Relaxed structures: R-3 ZnPdF6(01-12) on R-3c RhF3(01-12)

1 cell of ZnPdF6(01-12) on 1 of RhF3(01-12), with [2-1-10] along [2-1-10]; the film is strained by −0.6% and −0.7% in the plane and +0.3% along its normal. The learned potential PET-MAD placed the film on the substrate, for up to three pairs of terminations. DFT then relaxed up to 6 Å on each side of the interface, with the rest of the substrate held and the rest of the film rigid, and the same atoms of each slab alone.

The interface (78 F, 6 Pd, 14 Rh and 6 Zn atoms), relaxed in r2SCAN+rVV10:
104
Lattice="4.8371 0 0 0 5.3081 0 0 0 60.48" pbc="T T F"
F 3.963 2.93 6.994
F 0.718 1.021 8.023
F 1.485 3.679 8.034
Rh 2.314 0.04 8.689
Rh 4.74 2.705 8.686
F 3.14 1.742 9.308
F 3.956 4.407 9.295
F 0.8 2.485 10.492
F 1.562 5.141 10.493
F 4.045 0.551 11.657
F 3.219 3.203 11.661
Rh 0.004 2.254 12.274
Rh 2.422 4.909 12.268
F 1.627 1.304 12.888
F 0.791 3.958 12.888
F 4.001 2.025 14.053
F 3.254 4.679 14.053
F 0.791 0.093 15.219
F 1.627 2.747 15.219
Rh 0 1.8 15.835
Rh 2.419 4.454 15.835
F 3.21 0.854 16.45
F 4.046 3.508 16.45
F 0.836 1.575 17.616
F 1.583 4.229 17.616
F 3.21 2.296 18.781
F 4.046 4.951 18.781
Rh 0 1.35 19.397
Rh 2.419 4.004 19.397
F 1.627 0.404 20.012
F 0.791 3.058 20.012
F 4.001 1.125 21.178
F 3.254 3.779 21.178
F 1.627 1.846 22.344
F 0.791 4.5 22.344
Rh 0 0.9 22.959
Rh 2.419 3.554 22.959
F 4.046 2.608 23.575
F 3.21 5.262 23.575
F 0.836 0.675 24.741
F 1.583 3.329 24.741
F 3.21 1.396 25.906
F 4.046 4.05 25.906
Rh 4.837 0.448 26.518
Rh 2.417 3.102 26.521
F 0.793 2.154 27.132
F 1.622 4.807 27.132
F 4.017 0.221 28.296
F 3.244 2.876 28.309
F 1.657 0.941 29.48
F 0.83 3.588 29.481
Rh 2.453 2.642 30.101
Rh 0.032 5.294 30.08
F 4.08 1.695 30.691
F 3.246 4.349 30.697
F 0.801 5.051 31.849
F 1.627 2.404 31.884
F 3.24 0.519 33.091
F 4.016 3.126 33.073
Pd 2.456 2.175 33.655
Zn 0.044 4.835 33.659
F 0.891 1.239 34.248
F 1.677 3.83 34.226
F 3.217 1.94 35.397
F 4.125 4.606 35.506
F 1.609 0.007 36.674
F 0.832 2.712 36.691
Zn 2.464 1.712 37.255
Pd 0.048 4.367 37.252
F 4.1 0.715 37.814
F 3.325 3.414 37.828
F 0.814 4.127 38.993
F 1.702 1.492 39.096
F 4.032 2.204 40.261
F 3.25 4.908 40.273
Pd 2.467 1.256 40.843
Zn 0.046 3.909 40.843
F 0.906 0.302 41.425
F 1.681 2.912 41.41
F 3.232 1.016 42.59
F 4.12 3.689 42.692
F 0.832 1.797 43.869
F 1.613 4.401 43.857
Zn 2.464 0.798 44.44
Pd 0.048 3.453 44.44
F 3.325 2.499 45.022
F 4.1 5.109 45.007
F 0.814 3.212 46.187
F 1.702 0.578 46.289
F 4.032 1.29 47.454
F 3.25 3.994 47.466
Pd 2.471 0.342 48.026
Zn 0.034 2.992 48.072
F 1.68 1.992 48.616
F 0.922 4.689 48.638
F 3.294 0.096 49.745
F 4.134 2.761 49.929
F 0.87 0.868 51.183
F 1.593 3.529 51.193
Zn 2.546 5.204 51.541
Pd 0.044 2.523 51.737
F 3.336 1.514 52.3
F 4.033 4.162 52.307
F 0.762 2.311 53.437

The strained slab of R-3 ZnPdF6(01-12) alone (36 F, 6 Pd and 6 Zn atoms), relaxed in r2SCAN+rVV10:
48
Lattice="4.8371 0 0 0 5.3081 0 0 0 35.84" pbc="T T F"
F 1.746 2.403 7.131
F 3.314 0.541 8.258
F 4.016 3.179 8.28
Pd 2.466 2.177 8.831
Zn 4.798 4.807 9.029
F 0.912 1.174 9.364
F 1.639 3.83 9.375
F 3.204 1.925 10.637
F 4.054 4.593 10.823
F 1.584 0.004 11.93
F 0.826 2.709 11.955
Zn 2.472 1.704 12.485
Pd 0.038 4.356 12.54
F 4.096 0.705 13.092
F 3.321 3.403 13.107
F 0.81 4.116 14.272
F 1.698 1.481 14.374
F 4.028 2.193 15.539
F 3.246 4.897 15.551
Pd 2.463 1.246 16.122
Zn 0.042 3.899 16.122
F 0.902 0.291 16.704
F 1.677 2.901 16.689
F 3.228 1.005 17.869
F 4.116 3.678 17.971
F 0.828 1.786 19.148
F 1.609 4.39 19.136
Zn 2.46 0.787 19.718
Pd 0.044 3.442 19.719
F 3.321 2.488 20.3
F 4.096 5.098 20.286
F 0.81 3.201 21.465
F 1.698 0.567 21.568
F 4.028 1.279 22.733
F 3.246 3.983 22.745
Pd 2.467 0.331 23.305
Zn 0.03 2.981 23.351
F 1.676 1.981 23.895
F 0.918 4.679 23.916
F 3.29 0.085 25.024
F 4.13 2.75 25.207
F 0.866 0.858 26.462
F 1.589 3.518 26.472
Zn 2.542 5.193 26.82
Pd 0.04 2.512 27.016
F 3.332 1.503 27.579
F 4.029 4.151 27.586
F 0.758 2.301 28.716
